Relaxed structures from a DFT study of interstitial H in GaAs (F-43m)

They can include metastable forms, forms that only their symmetry keeps from distorting, and reference structures, such as a clean host or a free molecule. Many lattices were held, and may come from another functional. Learned potentials proposed many of the starting structures, and made any amorphous part.

A supercell with the defect (108 As, 108 Ga and 1 H atoms, charge -1), relaxed in r2SCAN:
217
Lattice="0 0 -17.0037 17.0042 0 0 0 -17.0043 0" pbc="T T T"
Ga 0.003 -11.333 -16.995
Ga 16.966 -5.654 -16.995
Ga 2.82 -2.796 -16.995
Ga 8.499 -2.837 -16.996
As 1.416 -15.588 -15.588
As 7.086 -15.586 -15.586
As 12.753 -15.587 -15.586
As 4.249 -12.752 -15.586
As 9.917 -12.751 -15.587
As 15.586 -12.755 -15.586
As 1.423 -9.926 -15.58
As 7.078 -9.912 -15.594
As 12.752 -9.92 -15.586
As 4.245 -7.079 -15.583
As 9.918 -7.084 -15.586
As 15.576 -7.086 -15.575
As 1.417 -4.251 -15.591
As 7.093 -4.257 -15.579
As 12.754 -4.25 -15.588
As 4.252 -1.405 -15.575
As 9.921 -1.416 -15.586
As 15.586 -1.416 -15.589
Ga 2.836 -16.998 -14.163
Ga 0 -14.172 -14.17
Ga 5.667 -14.168 -14.172
Ga 11.335 -14.169 -14.171
Ga 2.826 -11.343 -14.164
Ga 8.495 -11.329 -14.177
Ga 14.171 -11.337 -14.169
Ga 0.003 -8.511 -14.173
Ga 5.659 -8.493 -14.173
Ga 11.334 -8.501 -14.172
Ga 2.835 -5.669 -14.167
Ga 8.509 -5.66 -14.163
Ga 14.164 -5.67 -14.163
Ga 0.003 -2.837 -14.175
Ga 5.677 -2.837 -14.173
Ga 11.338 -2.834 -14.17
Ga 8.503 0 -14.17
Ga 14.172 -0.002 -14.169
As 9.919 -15.587 -12.753
As 15.587 -15.589 -12.752
As 7.085 -12.751 -12.755
As 12.752 -12.753 -12.753
As 4.249 -9.92 -12.754
As 9.917 -9.919 -12.755
As 15.586 -9.92 -12.751
As 1.413 -7.085 -12.753
As 7.086 -7.083 -12.754
As 4.251 -4.247 -12.753
As 15.587 -4.25 -12.753
As 1.416 -1.416 -12.753
As 7.086 -1.416 -12.751
As 12.754 -1.417 -12.752
As 4.252 -15.583 -12.75
As 1.416 -12.761 -12.745
As 12.749 -7.086 -12.75
As 9.927 -4.25 -12.745
Ga 2.832 -14.177 -11.329
Ga 8.501 -14.169 -11.337
Ga 14.171 -14.171 -11.335
Ga 0 -11.337 -11.334
Ga 5.667 -11.335 -11.338
Ga 11.335 -11.336 -11.337
Ga 2.833 -8.502 -11.337
Ga 8.501 -8.501 -11.339
Ga 14.169 -8.502 -11.336
Ga 0 -5.667 -11.334
Ga 5.668 -5.667 -11.337
Ga 11.343 -5.666 -11.329
Ga 2.832 -2.834 -11.334
Ga 8.503 -2.834 -11.334
Ga 14.173 -2.834 -11.333
Ga 0 -0.003 -11.332
Ga 5.668 0.001 -11.335
Ga 11.337 0 -11.335
As 1.417 -15.594 -9.912
As 7.086 -15.587 -9.919
As 12.754 -15.588 -9.918
As 4.252 -12.757 -9.923
As 9.919 -12.753 -9.92
As 15.587 -12.755 -9.918
As 1.416 -9.918 -9.918
As 7.086 -9.92 -9.921
As 12.753 -9.921 -9.919
As 4.25 -7.084 -9.921
As 9.922 -7.086 -9.923
As 15.584 -7.084 -9.92
As 1.417 -4.251 -9.916
As 12.76 -4.252 -9.912
As 7.084 -4.25 -9.918
As 4.25 -1.414 -9.92
As 9.921 -1.417 -9.918
As 15.589 -1.419 -9.916
Ga 0 -14.174 -8.499
Ga 5.668 -14.171 -8.503
Ga 11.337 -14.171 -8.502
Ga 2.836 -11.343 -8.508
Ga 8.503 -11.337 -8.502
Ga 14.172 -11.337 -8.5
Ga -0.001 -8.494 -8.501
Ga 5.668 -8.502 -8.504
Ga 11.337 -8.502 -8.503
Ga 2.836 -5.67 -8.495
Ga 8.509 -5.67 -8.509
Ga 14.183 -5.665 -8.489
Ga 0.001 -2.835 -8.49
Ga 5.66 -2.833 -8.501
Ga 11.34 -2.834 -8.499
Ga 2.831 -0.013 -8.489
Ga 8.503 -0.002 -8.5
Ga 14.172 -0.002 -8.5
As 4.25 -15.586 -7.088
As 9.921 -15.589 -7.085
As 15.589 -15.591 -7.083
As 1.416 -12.753 -7.086
As 7.086 -12.755 -7.087
As 12.754 -12.755 -7.085
As 4.252 -9.931 -7.097
As 9.921 -9.92 -7.087
As 15.586 -9.917 -7.086
As 1.401 -7.073 -7.085
As 7.097 -7.086 -7.097
As 12.752 -7.084 -7.088
As 15.602 -4.258 -7.07
As 4.239 -4.235 -7.085
As 9.919 -4.25 -7.086
As 1.424 -1.432 -7.07
As 7.083 -1.416 -7.086
As 12.756 -1.419 -7.083
Ga 2.833 -14.172 -5.668
Ga 8.503 -14.172 -5.668
Ga 14.173 -14.174 -5.668
Ga 0.003 -11.331 -5.665
Ga 5.677 -11.333 -5.665
Ga 11.338 -11.337 -5.668
Ga 2.82 -8.511 -5.707
Ga 8.499 -8.51 -5.665
Ga 14.171 -8.494 -5.669
Ga 5.677 -5.654 -5.707
Ga 11.338 -5.667 -5.668
Ga 8.497 -2.837 -5.666
Ga 14.183 -2.835 -5.667
Ga 0.001 -0.012 -5.667
Ga 5.66 -0.001 -5.669
Ga 11.34 -0.003 -5.668
Ga 0.063 -5.608 -5.606
Ga 2.774 -2.896 -5.606
As 4.291 -7.125 -4.357
As 1.417 -15.59 -4.252
As 7.084 -15.588 -4.253
As 12.76 -15.594 -4.251
As 4.251 -12.753 -4.256
As 9.927 -12.761 -4.252
As 15.587 -12.753 -4.252
As 1.417 -9.915 -4.251
As 12.754 -9.918 -4.253
As 9.919 -7.085 -4.255
As 15.587 -7.073 -4.268
As 7.081 -4.251 -4.252
As 12.756 -4.251 -4.252
As 4.239 -1.417 -4.268
As 9.919 -1.416 -4.253
As 7.093 -9.927 -4.245
As 15.602 -1.432 -4.244
As 1.555 -4.389 -4.113
Ga 0.062 -2.896 -2.894
Ga 8.509 -16.998 -2.832
Ga 0 -14.172 -2.836
Ga 5.668 -14.169 -2.836
Ga 11.343 -14.177 -2.836
Ga 2.835 -11.339 -2.833
Ga 8.509 -11.343 -2.842
Ga 14.164 -11.343 -2.832
Ga 5.65 -8.484 -2.844
Ga 11.335 -8.502 -2.835
Ga 16.966 -8.511 -2.848
Ga 8.505 -5.669 -2.833
Ga 14.177 -5.67 -2.832
Ga 5.677 -2.795 -2.848
Ga 11.338 -2.834 -2.836
Ga 2.836 -0.007 -2.832
Ga 14.183 -0.013 -2.838
Ga 3.235 -6.069 -2.433
H 4.194 -7.03 -1.473
As 4.25 -15.586 -1.418
As 9.923 -15.583 -1.416
As 15.584 -15.586 -1.418
As 1.413 -12.753 -1.418
As 7.086 -12.752 -1.419
As 12.749 -12.757 -1.416
As 4.245 -9.924 -1.424
As 9.918 -9.92 -1.419
As 15.576 -9.931 -1.416
As 1.311 -7.125 -1.377
As 7.089 -7.079 -1.424
As 12.752 -7.084 -1.418
As 9.919 -4.247 -1.418
As 15.587 -4.235 -1.429
As 4.291 -4.145 -1.377
As 1.401 -1.417 -1.429
As 7.097 -1.405 -1.416
As 12.752 -1.414 -1.418
Ga 5.668 -17.002 0
Ga 2.833 -14.169 0
Ga 8.501 -14.168 -0.002
Ga 14.169 -14.171 0
Ga 5.659 -11.334 -0.01
Ga 11.334 -11.335 -0.002
Ga 2.825 -8.483 -0.019
Ga 8.499 -8.493 -0.01
Ga 14.168 -8.502 0
Ga 5.65 -5.658 -0.018
Ga 11.335 -5.667 0
Ga 14.171 -2.833 -0.008
Ga -0.001 -0.001 -0.008
Ga 11.337 0.001 0
